Relaxed structures: Fm-3m SrTe(100) on Pm-3m BaZrO3(100)

4 cells of SrTe(100) on 5 of BaZrO3(100), with [01-1] along [012]; the film is strained by −0.7% and −0.7% in the plane and +0.5% along its normal. The learned potential PET-MAD placed the film on the substrate, for up to three pairs of terminations. DFT then relaxed up to 6 Å on each side of the interface, with the rest of the substrate held and the rest of the film rigid, and the same atoms of each slab alone.

The interface (25 Ba, 75 O, 24 Sr, 24 Te and 25 Zr atoms), relaxed in r2SCAN+rVV10:
173
Lattice="4.1947 8.3894 0 -8.3894 4.1947 0 0 0 51.84" pbc="T T F"
O -2.106 2.092 6.627
O -6.301 6.287 6.627
O -2.106 6.287 6.627
O 2.089 6.287 6.627
O -2.106 10.481 6.627
Ba -8.383 4.197 6.777
Ba -4.188 4.197 6.777
Ba 0.007 4.197 6.777
Ba -4.188 8.392 6.777
Ba 0.007 8.392 6.777
Zr -2.097 2.097 8.668
O -0.001 2.091 8.694
O -6.294 4.192 8.694
O -2.1 4.192 8.694
O 2.095 4.192 8.694
Zr -6.291 6.291 8.668
O -4.196 6.285 8.694
Zr -2.097 6.291 8.668
O -0.001 6.285 8.694
Zr 2.098 6.291 8.668
O -2.1 8.387 8.694
O 2.095 8.387 8.694
O -4.196 10.48 8.694
Zr -2.097 10.486 8.668
O -0.001 10.48 8.694
Ba 0 -0.001 10.842
O -2.098 2.096 10.819
Ba -4.195 4.194 10.842
Ba 0 4.194 10.842
O -6.293 6.29 10.819
O -2.098 6.29 10.819
O 2.097 6.29 10.819
Ba -4.194 8.389 10.842
Ba 0 8.389 10.842
O -2.098 10.485 10.819
O -4.195 2.097 12.909
Zr -2.097 2.097 12.909
O 0 2.097 12.909
O -6.292 4.195 12.909
O -2.097 4.195 12.909
O 2.097 4.195 12.909
Zr -6.292 6.292 12.909
O -4.195 6.292 12.909
Zr -2.097 6.292 12.909
O 0 6.292 12.909
Zr 2.097 6.292 12.909
O -2.097 8.389 12.909
O 2.097 8.389 12.909
O -4.195 10.487 12.909
Zr -2.097 10.487 12.909
Ba 0 0 15.006
O -2.097 2.097 15.006
Ba -4.195 4.195 15.006
Ba 0 4.195 15.006
O -6.292 6.292 15.006
O -2.097 6.292 15.006
O 2.097 6.292 15.006
Ba -4.195 8.389 15.006
Ba 0 8.389 15.006
O -2.097 10.487 15.006
O -4.195 2.097 17.103
Zr -2.097 2.097 17.103
O 0 2.097 17.103
O -6.292 4.195 17.103
O -2.097 4.195 17.103
O 2.097 4.195 17.103
Zr -6.292 6.292 17.103
O -4.195 6.292 17.103
Zr -2.097 6.292 17.103
O 0 6.292 17.103
Zr 2.097 6.292 17.103
O -2.097 8.389 17.103
O 2.097 8.389 17.103
O -4.195 10.487 17.103
Zr -2.097 10.487 17.103
Ba 0 0 19.201
O -2.097 2.097 19.201
Ba -4.195 4.195 19.201
Ba 0 4.195 19.201
O -6.292 6.292 19.201
O -2.097 6.292 19.201
O 2.097 6.292 19.201
Ba -4.195 8.389 19.201
Ba 0 8.389 19.201
O -2.097 10.487 19.201
Zr -2.097 2.097 21.246
O 0.008 2.103 21.281
O -6.292 4.194 21.253
O -2.103 4.202 21.283
Zr -6.29 6.288 21.294
O -4.186 6.291 21.304
Zr -2.093 6.295 21.294
O 0 6.291 21.253
Zr 2.093 6.29 21.294
O -6.291 8.38 21.304
O -2.097 8.398 21.302
O 2.104 8.381 21.281
O -4.203 10.486 21.303
Zr -2.1 10.491 21.294
O -0.008 10.48 21.282
O -2.096 2.095 23.294
Ba -4.208 4.225 23.419
Ba 0.028 4.209 23.42
O -6.259 6.193 23.43
O -1.999 6.327 23.43
O 2 6.259 23.43
Ba -0.028 8.377 23.418
O -2.132 10.583 23.43
Ba -4.181 12.558 23.42
Ba -4.194 8.39 23.466
O -4.176 2.106 25.174
Zr -2.098 2.099 25.228
O -0.019 2.089 25.177
O -2.089 4.176 25.173
O 2.089 8.408 25.177
O -6.187 8.411 25.449
Zr -2.117 6.217 25.467
Zr -6.369 6.315 25.467
O -4.217 6.397 25.451
Zr 2.119 6.37 25.467
O -2.203 8.366 25.453
O -4.172 10.38 25.451
Zr -2.021 10.467 25.467
O -6.292 4.193 25.851
O 0.001 6.291 25.851
Sr -4.191 8.389 27.386
Te 1.091 3.053 28.45
Te -3.049 5.278 28.448
Te 3.057 7.302 28.45
Te -1.081 9.53 28.448
Sr -6.287 4.194 28.494
Sr 0.003 6.291 28.495
Sr -2.091 2.094 28.883
Sr 1.124 3.152 31.845
Te -6.288 4.193 31.835
Sr -3.15 5.312 31.844
Te 0.004 6.29 31.835
Sr 3.159 7.268 31.844
Te -4.19 8.387 31.837
Sr -1.115 9.428 31.844
Te -2.093 2.096 31.962
Sr -2.093 2.095 35.194
Te 1.053 3.144 35.194
Sr -6.288 4.192 35.194
Te -3.142 5.241 35.194
Sr 0.005 6.29 35.194
Te 3.151 7.338 35.194
Sr -4.19 8.387 35.194
Te -1.044 9.436 35.194
Te -2.093 2.095 38.549
Sr 1.053 3.144 38.549
Te -6.288 4.192 38.549
Sr -3.142 5.241 38.549
Te 0.005 6.29 38.549
Sr 3.151 7.338 38.549
Te -4.19 8.387 38.549
Sr -1.044 9.436 38.549
Sr -2.088 2.098 41.905
Te 1.055 3.149 41.861
Sr -6.283 4.196 41.905
Te -3.14 5.246 41.861
Sr 0.009 6.293 41.905
Te 3.152 7.343 41.861
Sr -4.186 8.39 41.905
Te -1.042 9.441 41.861
Sr 1.055 3.144 45.123
Sr -3.14 5.241 45.123
Sr 3.152 7.338 45.123
Sr -1.042 9.436 45.123
Te -2.093 2.098 45.253
Te -6.288 4.195 45.253
Te 0.005 6.292 45.253
Te -4.19 8.39 45.253

The strained slab of Fm-3m SrTe(100) alone (24 Sr and 24 Te atoms), relaxed in r2SCAN+rVV10:
48
Lattice="4.1947 8.3894 0 -8.3894 4.1947 0 0 0 30.24" pbc="T T F"
Te 1.052 3.143 6.739
Te -3.142 5.241 6.739
Te 3.15 7.338 6.739
Te -1.045 9.435 6.739
Sr -2.092 2.092 6.869
Sr -6.287 4.189 6.869
Sr 0.005 6.287 6.869
Sr -4.189 8.384 6.869
Te -2.094 2.096 10.13
Sr 1.054 3.142 10.087
Te -6.289 4.194 10.13
Sr -3.141 5.239 10.087
Te 0.004 6.291 10.13
Sr 3.151 7.337 10.087
Te -4.191 8.388 10.13
Sr -1.044 9.434 10.087
Sr -2.093 2.093 13.442
Te 1.053 3.141 13.442
Sr -6.288 4.19 13.442
Te -3.142 5.239 13.442
Sr 0.004 6.287 13.442
Te 3.15 7.336 13.442
Sr -4.191 8.385 13.442
Te -1.044 9.434 13.442
Te -2.093 2.093 16.797
Sr 1.053 3.141 16.797
Te -6.288 4.19 16.797
Sr -3.142 5.239 16.797
Te 0.004 6.287 16.797
Sr 3.15 7.336 16.797
Te -4.191 8.385 16.797
Sr -1.044 9.434 16.797
Te 1.055 3.146 20.109
Te -3.14 5.244 20.109
Te 3.152 7.341 20.109
Te -1.043 9.438 20.109
Sr -2.088 2.096 20.153
Sr -6.283 4.193 20.153
Sr 0.009 6.29 20.153
Sr -4.186 8.388 20.153
Sr 1.055 3.141 23.371
Sr -3.14 5.239 23.371
Sr 3.152 7.336 23.371
Sr -1.043 9.434 23.371
Te -2.093 2.095 23.501
Te -6.288 4.192 23.501
Te 0.004 6.29 23.501
Te -4.19 8.387 23.501

The interface (25 Ba, 75 O, 24 Sr, 24 Te and 25 Zr atoms), relaxed in r2SCAN+rVV10:
173
Lattice="4.1947 8.3894 0 -8.3894 4.1947 0 0 0 51.84" pbc="T T F"
Zr -2.099 2.093 6.641
O 0.002 2.095 6.614
O -6.289 4.192 6.615
O -2.094 4.192 6.615
Zr -6.294 6.288 6.641
O -4.192 6.289 6.614
Zr -2.099 6.288 6.641
O 0.002 6.289 6.614
Zr 2.096 6.288 6.641
O -6.289 8.387 6.615
O -2.094 8.387 6.615
O 2.101 8.387 6.615
O -4.192 10.484 6.614
Zr -2.099 10.483 6.641
O 0.002 10.484 6.614
Ba -4.197 4.192 8.549
Ba -0.002 4.192 8.549
Ba -4.197 8.387 8.549
Ba -0.002 8.387 8.549
Ba 4.193 8.387 8.549
O -2.095 2.096 8.624
O -6.29 6.29 8.624
O -2.095 6.29 8.624
O 2.1 6.291 8.624
O -2.095 10.485 8.624
Zr -2.1 2.096 10.744
O 0.001 2.095 10.735
O -6.289 4.194 10.736
O -2.094 4.194 10.736
Zr -6.294 6.291 10.744
O -4.193 6.289 10.735
Zr -2.1 6.291 10.744
O 0.001 6.289 10.735
Zr 2.095 6.291 10.744
O -6.289 8.388 10.736
O -2.094 8.388 10.736
O 2.1 8.388 10.736
O -4.193 10.484 10.735
Zr -2.1 10.486 10.744
O 0.001 10.484 10.735
Ba 0 0 12.819
O -2.097 2.097 12.819
Ba -4.195 4.195 12.819
Ba 0 4.195 12.819
O -6.292 6.292 12.819
O -2.097 6.292 12.819
O 2.097 6.292 12.819
Ba -4.195 8.389 12.819
Ba 0 8.389 12.819
O -2.097 10.487 12.819
O -4.195 2.097 14.916
Zr -2.097 2.097 14.916
O 0 2.097 14.916
O -6.292 4.195 14.916
O -2.097 4.195 14.916
O 2.097 4.195 14.916
Zr -6.292 6.292 14.916
O -4.195 6.292 14.916
Zr -2.097 6.292 14.916
O 0 6.292 14.916
Zr 2.097 6.292 14.916
O -2.097 8.389 14.916
O 2.097 8.389 14.916
O -4.195 10.487 14.916
Zr -2.097 10.487 14.916
Ba 0 0 17.014
O -2.097 2.097 17.014
Ba -4.195 4.195 17.014
Ba 0 4.195 17.014
O -6.292 6.292 17.014
O -2.097 6.292 17.014
O 2.097 6.292 17.014
Ba -4.195 8.389 17.014
Ba 0 8.389 17.014
O -2.097 10.487 17.014
O -4.195 2.097 19.111
Zr -2.097 2.097 19.111
O 0 2.097 19.111
O -6.292 4.195 19.111
O -2.097 4.195 19.111
O 2.097 4.195 19.111
Zr -6.292 6.292 19.111
O -4.195 6.292 19.111
Zr -2.097 6.292 19.111
O 0 6.292 19.111
Zr 2.097 6.292 19.111
O -2.097 8.389 19.111
O 2.097 8.389 19.111
O -4.195 10.487 19.111
Zr -2.097 10.487 19.111
O -2.093 2.034 21.166
Ba -8.388 4.193 21.174
Ba -4.202 4.206 21.17
Ba 0.007 4.203 21.168
O -6.299 6.294 21.246
O -2.086 6.3 21.176
Ba -4.189 8.391 21.182
Ba 0.001 8.385 21.17
O -2.1 10.522 21.183
O 2.082 6.295 21.256
O -2.057 4.212 23.094
O -4.193 2.099 23.214
O -2.11 8.36 23.176
Zr -2.098 2.129 23.275
O -0.005 2.057 23.252
O -4.236 6.284 23.34
Zr -2.096 6.289 23.314
O -4.178 10.519 23.251
Zr -2.088 10.467 23.315
O -6.28 4.199 23.449
O 2.091 4.207 23.393
Zr -6.322 6.316 23.388
Zr 2.14 6.291 23.406
O 2.088 8.396 23.415
O 0.034 6.327 23.453
Ba 0.008 0.045 25.221
Ba -4.199 4.162 25.225
Ba -0.151 4.238 25.237
Ba -4.075 8.343 25.233
Ba 0.071 8.483 25.231
O -2.178 2.389 25.266
O -2.214 6.136 25.318
O -2.001 10.163 25.304
O 2.451 6.335 25.55
O -6.579 6.351 25.546
Sr -7.06 6.44 28.107
Sr 2.975 6.409 28.113
Te -2.052 1.175 28.429
Te -6.211 3.344 28.432
Te -0.024 5.418 28.557
Te -4.069 7.523 28.608
Sr -3.038 4.338 28.8
Sr -1.04 8.633 28.824
Sr -1.983 1.182 31.831
Te 1.108 2.277 31.785
Sr -6.29 3.357 31.836
Te 3.2 6.455 31.79
Te -3.09 4.352 31.949
Sr 0.098 5.394 31.886
Sr -4.18 7.533 31.907
Te -0.99 8.575 31.96
Te -2.04 1.221 35.214
Sr 1.106 2.269 35.214
Te -6.235 3.318 35.214
Sr -3.089 4.367 35.214
Te 0.057 5.415 35.214
Sr 3.203 6.464 35.214
Te -4.138 7.513 35.214
Sr -0.992 8.562 35.214
Sr -2.04 1.221 38.569
Te 1.106 2.269 38.569
Sr -6.235 3.318 38.569
Te -3.089 4.367 38.569
Sr 0.057 5.415 38.569
Te 3.203 6.464 38.569
Sr -4.138 7.513 38.569
Te -0.992 8.562 38.569
Te -2.038 1.226 41.88
Sr 1.111 2.273 41.924
Te -6.233 3.323 41.88
Sr -3.084 4.37 41.924
Te 0.059 5.421 41.88
Sr 3.208 6.467 41.924
Te -4.136 7.518 41.88
Sr -0.987 8.565 41.924
Sr -2.039 1.221 45.143
Sr -6.233 3.318 45.143
Sr 0.059 5.416 45.143
Sr -4.136 7.513 45.143
Te 1.106 2.272 45.273
Te -3.089 4.369 45.273
Te 3.203 6.467 45.273
Te -0.992 8.564 45.273
